Relaxed structures: I4/mmm Ba2ZrS4(001) on F-43m ZnS(110)

5 cells of Ba2ZrS4(001) on 6 of ZnS(110), with [120] along [001]; the film is strained by +2.8% and −3.1% in the plane and +0.4% along its normal. The learned potential PET-MAD placed the film on the substrate, for up to three pairs of terminations. DFT then relaxed up to 6 Å on each side of the interface, with the rest of the substrate held and the rest of the film rigid, and the same atoms of each slab alone.

The interface (30 Ba, 120 S, 60 Zn and 15 Zr atoms), relaxed in r2SCAN+rVV10:
225
Lattice="0 10.7409 0 -11.3925 0 0 0 0 53.76" pbc="T T F"
S -7.597 4.121 6.607
S -3.799 4.121 6.607
S -0.002 4.121 6.607
S -7.597 9.491 6.607
S -3.799 9.491 6.607
S -0.002 9.491 6.607
Zn -9.497 3.067 7.172
Zn -5.699 3.067 7.172
Zn -1.902 3.067 7.172
Zn -9.497 8.438 7.172
Zn -5.699 8.438 7.172
Zn -1.902 8.438 7.172
Zn -11.391 5.366 8.547
Zn -7.593 5.366 8.547
Zn -3.796 5.366 8.547
Zn -11.391 10.737 8.547
Zn -7.593 10.737 8.547
Zn -3.796 10.737 8.547
S -9.493 1.343 8.649
S -5.695 1.343 8.649
S -1.898 1.343 8.649
S -9.493 6.714 8.649
S -5.695 6.714 8.649
S -1.898 6.714 8.649
S -11.391 4.047 10.506
S -7.594 4.047 10.506
S -3.796 4.047 10.506
S -11.391 9.418 10.506
S -7.594 9.418 10.506
S -3.796 9.418 10.506
Zn -9.493 2.696 10.555
Zn -5.695 2.696 10.555
Zn -1.898 2.696 10.555
Zn -9.493 8.066 10.555
Zn -5.695 8.066 10.555
Zn -1.898 8.066 10.555
Zn -7.595 0 12.426
Zn -3.797 0 12.426
Zn 0 0 12.426
S -9.494 1.343 12.426
S -5.696 1.343 12.426
S -1.899 1.343 12.426
Zn -7.595 5.37 12.426
Zn -3.797 5.37 12.426
Zn 0 5.37 12.426
S -9.494 6.713 12.426
S -5.696 6.713 12.426
S -1.899 6.713 12.426
Zn -9.494 2.685 14.324
Zn -5.696 2.685 14.324
Zn -1.899 2.685 14.324
S -7.595 4.028 14.324
S -3.797 4.028 14.324
S 0 4.028 14.324
Zn -9.494 8.056 14.324
Zn -5.696 8.056 14.324
Zn -1.899 8.056 14.324
S -7.595 9.398 14.324
S -3.797 9.398 14.324
S 0 9.398 14.324
Zn -7.595 0 16.223
Zn -3.797 0 16.223
Zn 0 0 16.223
S -9.494 1.343 16.223
S -5.696 1.343 16.223
S -1.899 1.343 16.223
Zn -7.595 5.37 16.223
Zn -3.797 5.37 16.223
Zn 0 5.37 16.223
S -9.494 6.713 16.223
S -5.696 6.713 16.223
S -1.899 6.713 16.223
Zn -9.494 2.685 18.122
Zn -5.696 2.685 18.122
Zn -1.899 2.685 18.122
S -7.595 4.028 18.122
S -3.797 4.028 18.122
S 0 4.028 18.122
Zn -9.494 8.056 18.122
Zn -5.696 8.056 18.122
Zn -1.899 8.056 18.122
S -7.595 9.398 18.122
S -3.797 9.398 18.122
S 0 9.398 18.122
Zn -3.819 0.024 19.961
Zn -0.023 0.018 20.025
S -9.502 1.326 19.982
S -5.7 1.387 20.031
Zn -7.616 5.343 20.039
Zn -11.371 5.37 19.981
S -9.475 6.725 20.039
S -5.709 6.664 19.987
S -1.887 6.691 19.987
Zn -7.592 -0.001 20.055
S -1.927 1.37 20.053
Zn -3.779 5.34 20.068
Zn -1.876 8.11 21.819
S -3.895 9.255 21.772
Zn -9.482 2.601 21.907
Zn -5.646 2.849 21.863
S -0.009 3.956 21.872
Zn -5.882 7.974 21.883
S -11.346 9.358 21.866
S -7.65 4.007 21.955
Zn -9.414 8.087 21.957
S -7.579 9.519 22.047
Zn -1.929 2.636 22.069
S -3.732 4.163 22.096
Zn -3.811 0.306 23.084
Zn -0.026 5.795 23.13
S -1.821 1.023 23.764
S -9.517 1.279 23.763
S -5.493 1.596 23.769
Zn -3.895 5.889 23.828
S -6.005 6.733 23.795
S -1.859 6.925 23.805
Zn -7.423 0.35 23.905
Zn -7.863 5.263 23.902
S -9.581 6.814 23.89
Zn -11.249 10.448 23.92
S -8.294 4.423 26.102
S -11.065 9.351 26.057
S -6.832 0.085 26.25
S -3.958 6.292 26.331
S -1.919 2.869 26.357
Ba -7.571 7.792 26.422
Ba -5.266 3.416 26.505
Ba -2.702 10.183 26.495
Ba -0.812 5.782 26.592
Ba -9.767 1.499 26.73
S -9.835 6.815 28.496
S -5.173 8.958 28.613
S -4.135 1.405 28.7
S -1.829 7.914 28.733
Zr -6.415 0.298 28.798
S -7.486 2.505 28.84
Zr -1.858 2.562 28.762
S -10.913 3.63 28.8
Zr -8.636 4.666 28.809
S -6.427 5.795 28.843
Zr -4.108 6.76 28.774
Zr -10.957 8.992 28.83
S -0.703 0.397 28.865
S -8.698 9.984 28.931
S -2.961 4.671 29.151
Ba -9.815 1.432 31.043
Ba -5.258 3.58 31.043
Ba -0.701 5.728 31.043
Ba -7.536 7.877 31.043
Ba -2.979 10.025 31.043
S -6.4 0.357 31.379
S -1.843 2.505 31.379
S -8.678 4.653 31.379
S -4.121 6.801 31.379
S -10.957 8.95 31.379
S -9.815 1.428 34.118
S -5.258 3.576 34.118
S -0.701 5.724 34.118
S -7.536 7.872 34.118
S -2.979 10.021 34.118
Ba -6.397 0.357 34.454
Ba -1.841 2.505 34.454
Ba -8.676 4.653 34.454
Ba -4.119 6.801 34.454
Ba -10.954 8.95 34.454
S -0.702 0.359 36.703
Zr -9.814 1.432 36.704
S -4.118 1.431 36.701
S -7.538 2.507 36.703
S -10.954 3.579 36.701
Zr -5.257 3.58 36.704
S -2.981 4.656 36.703
S -6.397 5.727 36.701
Zr -0.7 5.728 36.704
S -9.816 6.804 36.703
Zr -7.536 7.877 36.704
S -1.84 7.876 36.701
S -5.259 8.952 36.703
S -8.675 10.024 36.701
Zr -2.979 10.025 36.704
Ba -6.397 0.358 38.952
Ba -1.84 2.506 38.952
Ba -8.676 4.654 38.952
Ba -4.119 6.802 38.952
Ba -10.954 8.951 38.952
S -9.818 1.431 39.289
S -5.261 3.579 39.289
S -0.704 5.727 39.289
S -7.539 7.876 39.289
S -2.982 10.024 39.289
S -6.397 0.354 42.028
S -1.84 2.502 42.028
S -8.676 4.65 42.028
S -4.119 6.798 42.028
S -10.954 8.947 42.028
Ba -9.815 1.431 42.363
Ba -5.258 3.579 42.363
Ba -0.701 5.727 42.363
Ba -7.537 7.875 42.363
Ba -2.98 10.024 42.363
S -0.708 0.347 44.597
Zr -6.386 0.357 44.645
S -4.117 1.427 44.615
S -7.544 2.496 44.597
Zr -1.829 2.505 44.645
S -10.952 3.575 44.615
S -2.987 4.644 44.597
Zr -8.664 4.653 44.645
S -6.395 5.723 44.615
S -9.822 6.792 44.597
Zr -4.107 6.801 44.645
S -1.838 7.872 44.615
Zr -10.943 8.949 44.645
S -5.265 8.94 44.597
S -8.674 10.02 44.615
Ba -9.81 1.427 46.754
Ba -5.253 3.575 46.754
Ba -0.696 5.724 46.754
Ba -7.531 7.872 46.754
Ba -2.974 10.02 46.754
S -6.4 0.352 47.186
S -1.843 2.5 47.186
S -8.679 4.648 47.186
S -4.122 6.796 47.186
S -10.957 8.944 47.186

The strained slab of I4/mmm Ba2ZrS4(001) alone (30 Ba, 60 S and 15 Zr atoms), relaxed in r2SCAN+rVV10:
105
Lattice="0 10.7409 0 -11.3925 0 0 0 0 34.56" pbc="T T F"
S -6.404 0.359 6.787
S -1.847 2.507 6.787
S -8.683 4.655 6.787
S -4.126 6.803 6.787
S -10.961 8.951 6.787
Ba -9.822 1.434 7.208
Ba -5.265 3.582 7.208
Ba -0.708 5.73 7.208
Ba -7.543 7.878 7.208
Ba -2.986 10.027 7.208
Zr -6.402 0.36 9.33
Zr -1.845 2.509 9.33
Zr -8.681 4.657 9.33
Zr -4.124 6.805 9.33
Zr -10.959 8.953 9.33
S -0.709 0.359 9.379
S -4.126 1.433 9.366
S -7.544 2.507 9.379
S -10.961 3.581 9.366
S -2.987 4.655 9.379
S -6.404 5.73 9.366
S -9.823 6.803 9.379
S -1.847 7.878 9.366
S -5.266 8.952 9.379
S -8.683 10.026 9.366
Ba -9.82 1.434 11.619
Ba -5.263 3.582 11.619
Ba -0.706 5.73 11.619
Ba -7.542 7.878 11.619
Ba -2.985 10.027 11.619
S -6.405 0.359 11.956
S -1.848 2.507 11.956
S -8.684 4.655 11.956
S -4.127 6.803 11.956
S -10.962 8.951 11.956
S -9.82 1.43 14.694
S -5.263 3.578 14.694
S -0.706 5.726 14.694
S -7.542 7.874 14.694
S -2.985 10.022 14.694
Ba -6.403 0.359 15.03
Ba -1.846 2.507 15.03
Ba -8.681 4.655 15.03
Ba -4.125 6.803 15.03
Ba -10.96 8.951 15.03
S -0.708 0.361 17.279
Zr -9.82 1.434 17.28
S -4.124 1.433 17.278
S -7.543 2.509 17.279
S -10.959 3.581 17.278
Zr -5.263 3.582 17.28
S -2.986 4.657 17.279
S -6.402 5.729 17.278
Zr -0.706 5.73 17.28
S -9.822 6.806 17.279
Zr -7.541 7.878 17.28
S -1.845 7.877 17.278
S -5.265 8.954 17.279
S -8.681 10.026 17.278
Zr -2.984 10.026 17.28
Ba -6.403 0.36 19.529
Ba -1.846 2.508 19.529
Ba -8.681 4.656 19.529
Ba -4.124 6.804 19.529
Ba -10.96 8.952 19.529
S -9.823 1.433 19.865
S -5.266 3.581 19.865
S -0.709 5.729 19.865
S -7.545 7.877 19.865
S -2.988 10.025 19.865
S -6.403 0.355 22.604
S -1.846 2.504 22.604
S -8.681 4.652 22.604
S -4.124 6.8 22.604
S -10.96 8.948 22.604
Ba -9.821 1.433 22.94
Ba -5.264 3.581 22.94
Ba -0.707 5.729 22.94
Ba -7.542 7.877 22.94
Ba -2.985 10.025 22.94
S -0.714 0.349 25.174
Zr -6.391 0.358 25.221
S -4.122 1.429 25.191
S -7.549 2.498 25.174
Zr -1.834 2.507 25.221
S -10.958 3.577 25.191
S -2.992 4.646 25.174
Zr -8.67 4.655 25.221
S -6.401 5.725 25.191
S -9.828 6.794 25.174
Zr -4.113 6.803 25.221
S -1.844 7.873 25.191
S -5.271 8.942 25.174
Zr -10.948 8.951 25.221
S -8.679 10.022 25.191
Ba -9.815 1.429 27.331
Ba -5.258 3.577 27.331
Ba -0.701 5.725 27.331
Ba -7.537 7.874 27.331
Ba -2.98 10.022 27.331
S -6.406 0.353 27.763
S -1.849 2.502 27.763
S -8.684 4.65 27.763
S -4.127 6.798 27.763
S -10.963 8.946 27.763
